Relaxed surfaces of CaMg3In2 (C2/m)

Miller indices refer to the conventional cell with roughly a = 17.4 Å, b = 4.8 Å, c = 7.8 Å, beta = 109.8°. A slab's termination, or an adsorbate's site, needn't be the most stable one. Unless it was free, the lattice is the bulk crystal's, which may come from another functional.

A (20-1) slab with CO added as an adsorbate (1 C, 8 Ca, 16 In, 24 Mg and 1 O atoms), relaxed in RPBE with the first 32 atoms held:
50
Lattice="9.7257 0 0 2.4314 9.6283 0 0 0 27.9567" pbc="T T F"
Ca 4.862 6.235 6.433
Ca 9.725 6.235 6.433
In 2.43 3.816 6.889
In 7.293 3.816 6.889
In 2.43 8.436 7.335
In 7.292 8.436 7.335
Mg 2.433 0.957 7.779
Mg 7.296 0.957 7.779
Mg 4.861 3.556 8.675
Mg 9.724 3.556 8.675
Mg 2.429 5.886 9.123
Mg 7.292 5.886 9.123
Mg 4.862 7.843 9.462
Mg 9.725 7.843 9.462
Mg 4.863 0.544 9.798
Mg 9.726 0.544 9.798
Mg 2.43 3.336 10.826
Mg 7.293 3.336 10.826
In 2.43 0.46 11.367
In 7.293 0.46 11.367
In 4.862 5.274 11.411
In 9.725 5.274 11.411
Ca 2.432 7.604 12.302
Ca 7.294 7.604 12.302
Ca 4.863 2.024 13.155
Ca 9.726 2.024 13.155
In 2.433 4.354 14.045
In 7.295 4.354 14.045
In 4.864 9.168 14.089
In 9.727 9.168 14.089
Mg 4.864 6.293 14.63
Mg 9.727 6.293 14.63
Mg 2.431 9.097 15.649
Mg 7.293 9.102 15.644
Mg 2.429 1.795 15.988
Mg 7.291 1.794 15.973
Mg 4.859 3.745 16.335
Mg 9.719 3.743 16.336
Mg 2.433 6.091 16.75
Mg 7.295 6.094 16.753
Mg 4.86 8.714 17.681
Mg 9.712 8.711 17.68
In 4.861 1.211 18.106
In 9.714 1.211 18.108
In 4.865 5.845 18.532
In 9.725 5.841 18.535
Ca 7.29 3.397 18.998
Ca 2.432 3.425 19.061
C 2.455 5.154 20.949
O 2.462 5.904 21.827

A (51-1) slab (8 Ca, 16 In and 24 Mg atoms), relaxed in r2SCAN+rVV10:
48
Lattice="9.0527 0 0 0.3077 11.8083 0 0 0 24.8599" pbc="T T F"
Mg 0.44 9.18 6.956
In 2.28 7.21 7.671
Ca 4.652 4.411 8.101
Mg 8.86 0.1 8.188
Mg 6.732 9.965 8.199
In 5.632 1.11 8.289
In 2.336 1.907 8.411
Ca 3.323 10.446 8.431
Mg 7.957 2.928 8.469
In 5.066 7.633 8.615
Mg 8.067 6.919 8.736
Mg 1.428 4.65 8.8
In 9.188 9.517 10.06
In 8.319 4.748 10.75
Mg 7.176 11.642 10.755
Mg 6.147 2.865 10.914
Mg 3.938 0.866 10.982
Mg 5.567 6.009 11.038
Ca 2.288 7.197 10.958
In 3.385 3.925 11.114
Mg 5.218 9.237 11.16
Ca 0.59 1.663 11.343
In 2.471 10.514 11.583
Mg 8.136 7.391 11.887
Mg 1.224 4.417 12.973
In 6.889 1.295 13.277
Ca 8.771 10.145 13.517
Mg 4.143 2.572 13.7
In 5.975 7.883 13.746
Mg 3.793 5.799 13.822
Ca 7.073 4.611 13.902
Mg 3.214 8.943 13.946
Mg 5.422 10.943 13.878
Mg 2.185 0.166 14.104
In 1.041 7.06 14.11
In 0.173 2.291 14.8
Mg 1.293 4.889 16.124
Mg 7.933 7.158 16.059
In 4.294 4.176 16.244
Ca 6.037 1.363 16.429
Mg 1.403 8.88 16.391
In 7.024 9.901 16.449
In 3.729 10.699 16.571
Mg 2.628 1.844 16.66
Mg 0.501 11.708 16.672
Ca 4.708 7.397 16.759
In 7.08 4.599 17.189
Mg 8.921 2.628 17.904

A (51-1) slab (12 Ca, 24 In and 36 Mg atoms), relaxed in r2SCAN+rVV10:
72
Lattice="9.0527 0 0 0.3077 11.8083 0 0 0 30.4415" pbc="T T F"
Mg 0.526 9.119 7.045
In 2.462 7.171 7.571
Mg 8.919 0.119 8.093
Ca 4.644 4.472 8.067
Mg 6.793 9.954 8.117
In 5.551 1.175 8.226
In 2.39 1.916 8.376
Mg 7.929 2.937 8.498
Ca 3.393 10.441 8.457
Mg 1.384 4.667 8.62
In 5.142 7.654 8.692
Mg 8.083 6.877 8.784
In 9.185 9.6 10.105
Mg 7.18 11.696 10.55
Mg 6.136 2.904 10.913
In 8.472 4.728 10.871
Ca 2.212 7.182 10.902
Mg 3.963 0.854 10.974
In 3.197 3.944 10.999
Mg 5.544 5.946 11.095
Ca 0.611 1.591 11.276
Mg 5.257 9.273 11.264
In 2.513 10.477 11.596
Mg 8.053 7.466 11.85
In 6.478 1.008 13.148
Mg 1.287 4.127 13.357
Mg 4.154 2.691 13.491
Ca 8.822 10.202 13.574
Mg 3.712 5.795 13.722
In 5.881 7.672 13.715
Ca 7.083 4.505 14.019
In 0.936 6.992 13.968
Mg 3.132 8.881 13.951
Mg 2.376 0.252 14.056
In 8.973 1.788 14.443
Mg 5.599 10.499 14.474
In 4.168 4.05 15.999
Mg 7.85 7.147 15.967
Ca 6.058 1.333 16.422
Mg 1.713 5.586 16.386
Mg 1.264 8.766 16.49
In 3.461 10.655 16.473
Mg 0.376 0.043 16.72
In 7.568 9.974 16.727
Ca 4.627 7.444 16.867
Mg 8.988 3.147 16.951
Mg 2.802 1.711 17.085
In 6.663 4.83 17.294
Mg 5.396 10.18 18.592
In 1.883 7.169 18.846
Ca 3.478 4.247 19.166
Mg 8.192 8.373 19.178
Mg 7.905 11.701 19.347
In 0.892 1.894 19.443
Mg 7.005 2.934 19.528
Mg 9.179 4.984 19.468
Ca 2.184 10.465 19.539
In 4.669 1.11 19.57
Mg 6.269 5.95 19.891
In 4.264 8.046 20.336
In 8.307 9.992 21.749
Mg 5.366 10.769 21.658
Mg 2.704 1.171 21.821
Mg 5.212 2.901 21.943
Ca 1.004 7.205 21.984
In 1.699 3.922 22.066
In 7.591 4.663 22.215
Mg 4.222 5.718 22.348
Mg 6.656 7.693 22.325
Ca 8.498 1.366 22.374
In 1.934 10.475 22.871
Mg 3.871 8.527 23.396

A (11-2) slab (8 Ca, 16 In and 24 Mg atoms), relaxed in r2SCAN+rVV10:
48
Lattice="9.0053 0 0 -3.9569 11.1298 0 0 0 26.1426" pbc="T T F"
Mg 2.983 10.229 7.624
Mg 0.924 7.954 7.782
Ca -0.375 4.639 8.033
In -0.289 1.272 8.095
Mg 5.948 2.095 8.275
In 0.244 10.756 8.652
In 2.521 5.733 8.818
Mg 5.29 4.955 9.04
In -1.801 7.429 9.039
Ca 2.604 2.423 9.326
Mg -2.648 10.296 9.293
Mg 4.289 7.954 9.405
Mg 6.506 0.104 10.524
Mg -0.804 2.582 10.621
Ca 0.983 8.107 11.039
In 1.04 4.713 11.176
Mg -1.719 5.534 11.327
In 5.353 2.864 11.46
In -0.436 11.064 11.76
Mg -2.381 8.405 11.916
In 3.893 9.224 12.006
Ca 3.932 5.844 12.234
Mg 0.587 0.342 12.321
Mg 2.522 2.745 12.671
Mg 7.673 3.484 13.472
Mg 0.602 5.887 13.821
Ca 6.263 0.385 13.908
In 2.344 8.135 14.137
Mg -0.387 8.954 14.227
In 6.674 6.295 14.382
In 4.842 3.365 14.682
Mg 2.908 0.695 14.816
In 0.15 1.517 14.967
Ca 5.254 9.252 15.104
Mg 1.994 3.647 15.522
Mg 3.689 6.125 15.618
Mg 1.949 9.405 16.738
Ca 7.59 3.806 16.817
Mg -0.119 7.063 16.85
Mg 4.905 1.274 17.103
In -0.966 9.93 17.103
In 7.674 0.497 17.325
In 5.994 6.603 17.49
Mg 4.246 4.134 17.868
In 1.478 4.957 18.047
Ca 1.565 1.59 18.11
Mg 5.314 9.405 18.361
Mg 3.255 7.13 18.518

A (112) slab (8 Ca, 16 In and 24 Mg atoms), relaxed in r2SCAN+rVV10:
48
Lattice="9.0053 0 0 0.0582 12.2211 0 0 0 24.8774" pbc="T T F"
In 6.619 10.015 7.552
Mg 7.145 0.534 8.174
Mg 3.491 2.785 8.176
Mg 4.501 5.597 8.192
Mg 2.192 8.037 8.319
In 1.517 5.018 8.371
Ca 7.927 7.04 8.362
Mg 0.336 10.386 8.389
Mg 7.92 3.573 8.5
Ca 3.713 11.454 8.504
In 0.92 1.271 8.645
In 4.967 8.283 9.076
In 5.279 1.569 10.114
Mg 5.85 4.319 10.752
Mg 2.732 6.327 10.787
In 0.36 8.524 11.037
Ca 6.656 10.65 10.993
Mg 8.041 1.85 11.098
Mg 1.029 11.727 11.072
In 8.785 5.059 11.227
Mg 3.27 9.316 11.184
Ca 2.404 2.941 11.332
Mg 6.538 7.254 11.364
In 3.773 12.05 11.889
In 4.199 5.194 12.988
Ca 5.51 2.081 13.545
Mg 1.434 9.989 13.513
Mg 4.702 7.928 13.694
In 8.192 12.184 13.65
Mg 8.878 3.173 13.779
Mg 6.943 5.516 13.805
In 7.612 8.719 13.841
Ca 1.316 6.594 13.885
Mg 2.064 0.703 14.125
Mg 5.24 10.916 14.09
In 2.634 3.453 14.764
In 3.005 8.961 15.802
In 6.993 3.751 16.232
Mg 8.999 1.449 16.378
Ca 4.259 5.79 16.373
In 6.397 0.004 16.507
Mg 7.636 6.858 16.488
Ca 9.05 10.204 16.515
Mg 5.78 9.206 16.559
Mg 4.423 2.238 16.701
Mg 0.769 4.488 16.703
Mg 3.471 11.647 16.685
In 1.353 7.229 17.325

A (312) slab (10 Ca, 20 In and 30 Mg atoms), relaxed in r2SCAN+rVV10 with the first 20 atoms held:
60
Lattice="11.2265 0 0 -3.9563 11.5632 0 0 0 26.0044" pbc="T T F"
Mg 0.983 3.122 10.987
In 1.318 11.154 11.209
Ca -1.984 11.475 11.384
Mg 0.63 6.188 11.6
Mg 4.764 2.263 12.106
Ca 3.422 8.539 12.322
In 0.12 8.86 12.498
Mg 4.411 5.329 12.719
Mg 7.481 0.625 12.805
In 6.577 7.471 12.885
In 7.041 3.839 13.12
Mg 6.137 10.685 13.199
Mg -2.019 5.981 13.285
In 2.272 2.45 13.507
Ca 10.196 2.771 13.682
Mg -2.372 9.047 13.898
Mg 1.762 5.122 14.404
Ca 0.42 11.398 14.62
In 1.074 0.156 14.796
Mg 1.409 8.188 15.017
Mg 6.856 7.908 7.591
Ca 9.2 2.709 7.956
Mg 6.508 10.965 7.999
Mg -1.806 6.463 8.092
In 0.998 1.677 8.397
Mg 3.679 0.203 8.464
In 5.96 1.86 8.478
Mg 0.754 4.882 8.526
In -2.146 9.529 8.471
In 4.303 8.271 8.828
Ca 1.009 8.556 9.148
Mg 3.497 3.197 9.164
Mg 3.688 11.07 9.471
Ca 6.323 5.54 9.986
In 3.049 5.912 10.068
In 9.552 4.713 10.54
Mg 6.517 9.277 10.501
Mg 7.63 2.528 10.675
In 10.059 0.816 10.771
Mg -2.128 7.777 10.899
Mg 4.52 3.533 15.106
In 3.56 10.494 15.233
Mg 5.988 8.782 15.329
Mg 7.101 2.033 15.503
In 4.067 6.598 15.465
In -0.658 5.398 15.936
Ca 7.295 5.77 16.018
Mg 9.93 0.241 16.533
Mg -1.105 8.113 16.84
Ca 1.383 2.755 16.856
In 9.315 3.039 17.176
In 4.538 1.781 17.533
Mg 1.638 6.428 17.478
In 7.659 9.45 17.526
Mg -1.287 11.107 17.54
In 1.394 9.633 17.607
Mg 4.197 4.847 17.912
Mg 7.11 0.345 18.006
Ca 4.418 8.601 18.049
Mg 6.762 3.402 18.413

A (31-1) slab (6 Ca, 12 In and 18 Mg atoms), relaxed in r2SCAN+rVV10 with the first 14 atoms held:
36
Lattice="9.0527 0 0 2.7898 9.3171 0 0 0 25.4944" pbc="T T F"
Mg 2.914 7.699 10.91
Mg 10.111 5.088 11.047
Mg 9.138 8.989 11.39
In 7.716 6.481 11.775
Mg 8.734 1.358 12.136
Ca 5.847 9.203 12.14
In 5.677 2.39 12.598
In 2.077 3.029 12.896
Mg 8.072 4.061 13.358
Ca 4.697 5.534 13.355
In 2.827 8.256 13.719
Mg 10.459 5.747 14.104
Mg 6.695 0.331 14.447
Mg 7.629 7.037 14.584
Mg 3.585 3.425 7.75
In 9.954 4.506 8.08
Mg 2.896 6.556 8.189
Ca 8.409 7.309 8.679
Mg 5.016 8.825 8.681
In 8.22 0.32 8.978
In 4.64 1.183 9.314
Ca 7.155 3.502 9.706
Mg 1.428 2.17 9.751
In 5.363 6.233 9.904
Mg 3.879 3.813 10.662
Mg 3.874 1.606 14.832
In 5.181 8.503 15.591
Mg 6.326 3.249 15.744
Ca 0.598 1.918 15.788
In 3.114 4.236 16.18
In 8.587 5.1 16.516
Mg 5.527 5.911 16.813
Ca 11.188 7.427 16.815
Mg 7.647 8.181 17.305
In 6.852 0.913 17.415
Mg 4.168 1.994 17.745

A (310) slab (6 Ca, 12 In and 18 Mg atoms), relaxed in r2SCAN+rVV10 with the first 14 atoms held:
36
Lattice="7.7125 0 0 -2.9813 10.8234 0 0 0 25.6271" pbc="T T F"
Mg 2.901 8.559 10.969
Mg 1.65 1.474 11.084
Mg 1.964 5.482 11.433
In -2 9.385 11.69
Ca 5.406 6.028 11.908
In 6.144 2.806 12.244
In 3.319 3.271 12.649
Ca 4.057 0.049 12.985
In 0.769 7.515 13.204
Mg 7.498 0.594 13.461
Mg 0.1 4.602 13.81
Mg 3.58 8.342 13.924
Mg 2.901 5.445 14.543
Mg -1.331 9.184 14.658
Mg 1.461 4.738 7.759
Mg 1.386 7.953 7.937
In 1.267 1.643 8.183
Ca -2.193 9.156 8.419
In -1.146 5.983 8.477
In 3.64 6.388 8.902
Ca 4.101 3.159 9.405
In 0.776 10.566 9.444
Mg -0.175 3.677 9.953
Mg 6.574 0.662 10.164
Mg 0.033 7.805 10.486
Mg 1.975 2.338 14.874
In 5.759 6.263 15.45
Ca 5.427 2.911 15.492
In 2.934 10.477 15.9
In 3.118 0.123 16.458
Ca 1.005 7.728 16.477
In 0.769 4.396 16.767
Mg 0.374 1.058 17.043
Mg 4.535 8.376 17.037
Mg 3.613 5.447 17.48
Mg 2.902 2.602 17.904

A (110) slab (6 Ca, 12 In and 18 Mg atoms), relaxed in r2SCAN+rVV10 with the first 12 atoms held:
36
Lattice="7.7125 0 0 -2.9813 8.4975 0 0 0 28.0199" pbc="T T F"
Mg 1.964 8.305 12.062
Ca 0.675 0.502 12.264
In 3.75 2.396 12.814
Mg -1.151 3.449 13.12
Mg 1.65 4.522 13.431
In -1.569 6.218 13.924
In 3.319 6.81 14.096
Mg 3.081 0.009 14.589
Mg 5.882 1.082 14.9
In 0.981 2.135 15.206
Ca 4.057 4.029 15.756
Mg -0.214 4.724 15.958
Mg 4.334 0.612 7.833
Ca 0.766 1.947 7.861
In 3.708 3.528 8.181
Mg -1.38 4.816 8.577
Mg 1.597 5.893 8.71
In -1.145 7.624 9.066
In 3.597 8.016 9.345
Mg 5.863 2.318 10.246
Mg 2.977 1.54 10.255
In 0.889 3.563 10.641
Ca 4.002 5.303 11.201
Mg -0.213 6.141 11.398
Mg 1.963 6.888 16.622
Ca -2.252 7.726 16.819
In 3.843 0.968 17.379
Mg 6.581 2.213 17.774
Mg 1.755 2.991 17.765
In 5.866 5.012 18.675
In 2.895 5.405 18.954
Mg 0.153 7.136 19.31
Mg 3.13 8.213 19.443
In 1.023 1.003 19.839
Ca 3.965 2.584 20.159
Mg 0.397 3.919 20.187

A (31-2) slab (8 Ca, 16 In and 24 Mg atoms), relaxed in r2SCAN+rVV10 with the first 22 atoms held:
48
Lattice="9.7258 0 0 3.6637 10.6118 0 0 0 25.8445" pbc="T T F"
Mg 4.962 0.677 10.728
Mg 8.93 1.769 10.963
Mg 3.599 9.326 11.147
In 8.422 4.581 11.17
Ca 5.493 6.542 11.461
Ca 9.338 7.758 11.493
Mg 11.233 4.974 11.807
In 6.409 9.719 11.784
Mg 2.238 1.919 11.99
Mg 6.206 3.011 12.225
In 10.913 10.552 12.553
In 2.763 7.322 13.291
Mg 3.806 4.252 13.619
Mg 7.775 5.344 13.854
Mg 8.506 2.289 14.037
In 7.267 8.156 14.06
Ca 4.519 0.721 14.384
Ca 4.338 10.117 14.351
In 1.59 2.682 14.675
Mg 10.077 8.548 14.698
Mg 10.808 5.494 14.881
Mg 5.051 6.586 15.116
In 8.722 10.507 7.813
Mg 9.739 7.723 7.97
Mg 3.856 8.855 7.979
In 9.547 1.092 8.182
Mg 4.747 5.901 8.319
Ca 6.625 2.834 8.578
In 7.643 5.883 8.622
Ca 10.5 4.201 8.695
Mg 2.601 1.159 8.874
Mg 6.812 8.638 9.047
Mg 11.096 10.081 9.363
In 12.087 6.996 9.709
In 3.887 3.728 10.302
In 6.125 3.535 15.542
In 7.651 0.267 16.136
Mg 12.306 7.793 16.482
Mg 6.864 9.237 16.797
Mg 7.412 6.103 16.971
Ca 9.238 3.062 17.149
In 2.37 1.38 17.223
Ca 3.387 4.429 17.267
Mg 5.265 1.361 17.525
In 10.191 6.17 17.662
Mg 9.82 9.02 17.866
Mg 3.937 10.152 17.874
In 4.953 7.368 18.032

A (20-1) slab (4 Ca, 8 In and 12 Mg atoms), relaxed in r2SCAN+rVV10:
24
Lattice="4.7402 0 0 2.3701 9.4326 0 0 0 27.6256" pbc="T T F"
Ca 4.739 6.042 7.643
In 2.369 3.634 8.232
In 2.368 8.169 8.627
Mg 2.369 0.786 8.841
Mg 4.739 3.517 9.937
Mg 2.367 5.711 10.309
Mg 4.738 7.639 10.641
Mg 4.739 0.543 10.935
Mg 2.369 3.226 11.987
In 2.368 0.414 12.479
In 4.738 5.14 12.59
Ca 2.37 7.465 13.39
Ca 4.74 1.967 14.235
In 2.372 4.292 15.035
In 4.742 9.018 15.146
Mg 4.742 6.206 15.639
Mg 2.371 8.89 16.691
Mg 2.372 1.794 16.985
Mg 4.743 3.721 17.317
Mg 2.371 5.915 17.688
Mg 4.741 8.646 18.784
In 4.743 1.263 18.998
In 4.741 5.799 19.394
Ca 2.371 3.391 19.983

A (40-3) slab (10 Ca, 20 In and 30 Mg atoms), relaxed in r2SCAN+rVV10 with the first 16 atoms held:
60
Lattice="4.7402 0 0 2.3701 25.3241 0 0 0 27.0427" pbc="T T F"
Mg 2.37 9.528 11.527
In 2.37 16.288 12.077
In 4.74 25.26 12.48
Mg 2.37 6.696 13.031
Mg 4.74 4.509 13.42
In 2.37 11.829 13.372
Ca 4.74 18.234 13.355
Mg 4.74 22.53 13.484
Mg 2.37 2.617 13.622
Mg 4.74 9.919 13.559
Ca 4.74 14.216 13.687
In 2.37 20.621 13.671
Mg 4.74 0.429 14.012
In 4.74 7.189 14.562
In 2.37 16.161 14.966
Mg 2.37 22.921 15.516
Mg 2.366 14.708 8.028
Mg 2.37 24.527 8.201
Ca 2.368 11.131 8.458
Mg 2.37 2.919 8.627
In 2.371 17.443 8.618
Mg 2.37 20.827 8.612
Mg 4.741 22.623 8.632
In 4.736 13.305 8.833
Ca 2.37 6.982 8.916
Mg 4.741 18.987 8.928
In 4.741 4.673 9.082
In 2.37 0.098 9.483
In 4.74 9.194 9.61
Mg 4.74 15.996 10.228
Ca 4.74 1.854 10.888
Mg 2.369 13.661 10.902
Mg 2.372 19.075 11.115
In 4.743 20.931 11.058
In 2.37 4.412 11.227
Mg 4.739 11.672 11.196
Mg 4.74 6.79 11.253
Ca 2.371 23.299 11.266
Mg 2.37 0.336 15.789
In 4.74 2.713 15.815
Ca 2.37 9.15 15.776
Mg 4.742 20.777 15.846
Mg 2.368 13.374 15.928
In 4.737 11.519 15.985
Mg 2.371 18.789 16.14
Ca 2.37 5.271 16.155
Mg 4.741 16.453 16.814
In 4.741 23.256 17.433
In 4.74 7.027 17.56
In 2.369 2.453 17.961
Ca 4.74 0.143 18.126
Mg 4.739 13.462 18.115
In 4.744 19.145 18.21
Mg 4.74 4.206 18.416
Mg 4.74 9.827 18.411
Mg 2.37 11.623 18.43
In 2.369 15.007 18.424
Ca 2.372 21.318 18.585
Mg 2.37 7.923 18.842
Mg 2.374 17.741 19.015

A (71-2) slab (10 Ca, 20 In and 30 Mg atoms), relaxed in r2SCAN+rVV10 with the first 20 atoms held:
60
Lattice="11.8123 0 0 2.6175 11.9377 0 0 0 25.4287" pbc="T T F"
Mg 2.913 10.085 10.833
In 10.488 6.478 11.279
Mg 1.613 7.284 11.433
Ca 1.271 3.922 11.572
Ca 7.289 5.495 11.741
Mg 6.947 2.133 11.88
In 9.884 2.939 12.034
Mg 8.264 11.269 12.48
In 4.633 3.718 12.649
Mg 11.458 11.846 12.627
Mg 11.767 0.71 12.801
In 6.78 8.837 12.779
Mg 3.149 1.286 12.949
In 13.342 9.616 13.394
Mg 4.466 10.422 13.548
Ca 4.124 7.06 13.687
Ca 10.143 8.634 13.857
Mg 9.8 5.272 13.996
In 12.737 6.078 14.15
Mg 8.5 2.47 14.596
Ca 4.244 10.958 7.663
In 6.584 8.416 8.008
In 1.14 2.246 8.179
Mg 2.249 4.803 8.298
Mg 3.463 7.612 8.261
In 13.225 9.588 8.285
Mg 5.814 5.505 8.456
Mg 8.72 6.295 8.493
Mg 11.84 7.052 8.644
Mg 10.757 4.121 9.107
In 7.863 3.283 9.178
Ca 10.2 0.786 9.381
Ca 4.46 2.321 9.607
In 9.599 11.803 9.898
Mg 6.612 10.799 9.998
Mg 8.59 8.656 10.414
In 1.761 0.64 10.498
In 3.864 5.576 10.609
Mg 5.249 8.082 10.6
Mg 11.5 9.554 10.605
Mg 11.725 3.002 14.824
Mg 6.165 4.473 14.829
In 7.549 6.979 14.819
In 9.652 11.915 14.931
Mg 2.823 3.899 15.014
Mg 4.801 1.756 15.431
In 1.814 0.753 15.531
Ca 6.954 10.235 15.822
Ca 13.025 11.769 16.048
Mg 12.469 8.434 16.322
In 3.55 9.272 16.251
Mg 11.385 5.503 16.784
Mg 2.693 6.26 16.936
Mg 5.599 7.051 16.973
In 10 2.968 17.144
Mg 9.164 7.753 17.131
Mg 7.95 4.943 17.167
In 10.274 10.309 17.25
In 4.829 4.14 17.42
Ca 7.17 1.597 17.766

A (71-1) slab (10 Ca, 20 In and 30 Mg atoms), relaxed in r2SCAN+rVV10 with the first 23 atoms held:
60
Lattice="9.0527 0 0 -2.1743 14.9893 0 0 0 25.8742" pbc="T T F"
Ca -0.267 10.271 11.209
Mg 2.665 12.177 11.583
In 0.27 13.748 11.568
Mg 5.495 10.813 11.769
Mg 3.108 8.975 11.907
In 0.713 7.143 12.025
In 6.165 7.847 11.986
Mg 3.77 6.015 12.105
Mg 1.384 4.176 12.243
In 6.608 1.241 12.444
Mg 4.213 2.813 12.429
Ca 7.145 4.718 12.803
Ca 6.304 13.659 13.407
Mg 2.357 0.575 13.782
In -0.038 2.146 13.766
Mg 3.012 14.2 13.967
Mg 0.626 12.362 14.106
In 7.284 10.53 14.224
In 3.683 11.234 14.185
Mg 1.288 9.402 14.303
Mg 7.955 7.564 14.442
In 4.126 4.629 14.643
Mg 1.731 6.2 14.627
Mg 6.599 14.248 7.613
Mg 8.344 2.21 7.692
In 5.814 0.253 7.778
Mg 7.148 11.013 7.786
In 0.315 9.368 7.925
In 2.379 1.04 7.953
Mg 4.429 12.204 8.341
Ca 1.024 12.847 8.441
Ca 2.117 6.76 9.08
Mg 5.242 8.792 9.312
In 2.694 10.159 9.277
Mg 7.968 7.321 9.519
Mg 5.518 5.552 9.62
In 3.158 3.614 9.716
In -0.435 4.457 9.652
Mg 6.275 2.618 9.86
In 7.03 12.774 10.119
Mg 4.109 0.648 10.339
Mg 4.672 14.344 10.403
Ca 0.616 1.35 10.686
Ca 4.684 8.109 14.905
Ca 5.953 1.989 15.595
Mg 2.549 2.627 15.957
Mg -0.156 3.894 16.042
In 6.491 5.473 16.155
Mg 0.254 0.657 16.285
In 4.817 13.712 16.419
In 1.11 14.674 16.404
Mg -1.163 12.733 16.588
Mg -0.657 9.683 16.848
Mg 5.502 10.835 16.828
In 1.942 8.36 16.888
Ca 2.29 11.675 17.18
Mg -0.121 6.51 17.389
Ca 3.468 5.676 17.63
Mg 6.274 7.782 17.948
In 3.94 9.086 18.734

A (51-2) slab (10 Ca, 20 In and 30 Mg atoms), relaxed in r2SCAN+rVV10 with the first 22 atoms held:
60
Lattice="9.7258 0 0 -1.4416 12.136 0 0 0 27.3471" pbc="T T F"
Mg 4.675 10.976 11.496
Mg 8.516 0.545 12.255
Ca 4.233 7.48 12.565
Mg 4.972 4.187 12.785
In 6.963 9.461 12.752
In 2.161 4.913 12.966
Mg 1.514 2.124 13.054
Mg 4.548 1.1 13.224
In 2.459 10.447 13.312
In 7.384 5.9 13.526
Mg -0.352 11.174 13.493
Ca 0.388 7.881 13.713
Mg 7.272 2.68 14.024
Mg -0.055 4.385 14.782
Ca 5.388 11.32 15.093
In 9.559 1.165 15.28
Mg 6.127 8.027 15.313
In 3.316 8.754 15.493
Mg 2.669 5.964 15.582
In 5.056 2.151 15.84
Mg 5.703 4.94 15.751
Mg 2.245 2.878 16.021
Mg 1.577 5.297 7.61
Ca 0.584 11.95 7.726
Mg 1.281 8.375 7.814
In 0.029 2.921 7.933
In 8.339 9.27 7.958
In 4.914 1.095 8.409
Mg 8.453 6.174 8.379
Ca 7.975 0.065 8.52
Mg 6.821 3.366 8.46
In 3.571 10.25 8.629
Mg 3.695 7.056 8.976
Mg 6.038 8.829 9.65
Ca 3.198 3.508 10.028
In 6.005 5.684 10.194
In 0.763 1.335 10.312
In 1.286 6.378 10.562
Mg -1.031 10.557 10.571
Mg 3.338 0.104 10.758
Mg 1.737 9.198 10.756
Mg 8.32 7.479 11.03
In 6.205 1.966 11.058
Ca 8.875 4.063 11.216
In 8.47 9.737 16.078
Ca 1.509 11.744 16.164
Mg 8.42 6.517 16.662
Mg 1.11 8.198 17.353
Ca 7.968 3.086 17.659
In 1.053 5.04 17.844
Mg 7.13 11.914 17.963
In 5.891 0.683 18.225
Mg 3.804 6.991 18.156
Mg 3.651 10.052 18.162
Mg 6.674 8.772 18.3
In 1.084 1.639 18.477
Ca 4.064 3.527 18.637
In 6.345 5.845 18.555
Mg -0.178 10.465 18.905
Mg 3.454 0.263 19.5

A (71-1) slab (10 Ca, 20 In and 30 Mg atoms), relaxed in r2SCAN+rVV10 with the first 20 atoms held:
60
Lattice="9.0527 0 0 -2.1743 14.9893 0 0 0 25.4084" pbc="T T F"
Mg 0.085 5.616 10.743
In 5.309 2.68 10.944
Mg 2.914 4.252 10.929
Ca 5.847 6.157 11.303
Ca 7.179 0.109 11.907
Mg 1.059 2.014 12.281
In 7.716 3.586 12.266
Mg 3.888 0.65 12.467
Mg -0.673 13.801 12.605
In 5.985 11.97 12.724
In 2.384 12.673 12.685
Mg -0.011 10.842 12.803
Mg 6.656 9.003 12.942
In 2.827 6.068 13.142
Mg 0.432 7.639 13.127
Ca 3.364 9.545 13.501
Ca 4.697 3.496 14.106
Mg 7.629 5.402 14.48
In 5.234 6.973 14.465
Mg 1.406 4.038 14.665
Ca 0.768 7.596 7.467
In 0.498 10.732 7.914
Mg 3.407 9.832 7.994
Mg 4.308 6.878 8.107
Mg 6.722 8.812 8.063
In 7.217 5.893 8.244
Mg 5.006 3.953 8.332
In 2.043 4.857 8.272
In 5.573 14.219 8.617
Mg 5.454 0.773 8.719
Mg 2.757 1.991 8.943
Ca 8.358 2.764 9.104
Mg 1.275 13.433 9.83
Ca 7.315 11.719 9.85
In 1.043 0.054 10.013
Mg 4.135 12.243 10.244
Mg 2.501 7.411 10.529
In -0.534 8.578 10.491
In 4.89 9.293 10.462
Mg 1.82 10.416 10.543
In 5.653 0.361 14.947
In 2.025 1.076 14.917
Mg 8.042 2.242 14.879
Mg 6.549 14.226 14.865
Mg 4.234 12.4 15.165
In 0.447 9.599 15.395
Mg 7.095 11.21 15.578
Ca 1.054 12.924 15.558
Ca 2.186 6.89 16.304
Mg 7.786 7.663 16.465
Mg 5.089 8.881 16.689
In 2.796 10.424 16.791
In -0.552 4.796 17.136
Mg 5.537 5.7 17.076
In 3.327 3.761 17.165
Mg 3.822 0.841 17.346
Mg 6.235 2.775 17.302
Mg 4.962 14.811 17.414
In -1.182 13.911 17.494
Ca 0.723 2.058 17.941

A (201) slab (6 Ca, 12 In and 18 Mg atoms), relaxed in r2SCAN+rVV10 with the first 14 atoms held:
36
Lattice="4.7402 0 0 2.3701 13.4516 0 0 0 28.2166" pbc="T T F"
Ca 2.37 4.326 11.349
Ca 2.37 11.69 12.189
Mg 2.37 1.013 12.681
Mg 4.74 6.133 12.948
In 4.74 3.121 13.434
Mg 2.37 8.16 13.365
In 4.74 9.764 13.496
In 4.74 12.383 14.72
In 2.37 5.575 14.783
Mg 4.74 0.535 14.852
Mg 2.37 2.562 15.269
Mg 4.74 7.682 15.535
Ca 2.37 10.457 16.028
Ca 4.74 4.369 16.867
Ca 2.369 5.475 7.689
Mg 4.733 8.334 7.996
In 4.74 3.486 8.548
In 2.36 10.077 8.474
Mg 2.374 12.936 8.526
Mg 2.37 1.922 8.632
In 4.737 6.102 9.92
In 4.744 12.94 10.211
Mg 2.368 7.765 10.266
Mg 4.736 9.931 10.516
Mg 4.742 1.567 10.794
Mg 2.368 7.129 17.423
Mg 4.744 12.216 17.7
Mg 4.743 0.93 17.951
In 4.736 9.207 18.006
In 2.373 2.594 18.297
Mg 4.74 6.773 19.585
In 2.37 5.209 19.669
Mg 2.367 9.211 19.69
In 2.38 12.07 19.743
Mg 2.377 0.362 20.221
Ca 4.741 3.22 20.527
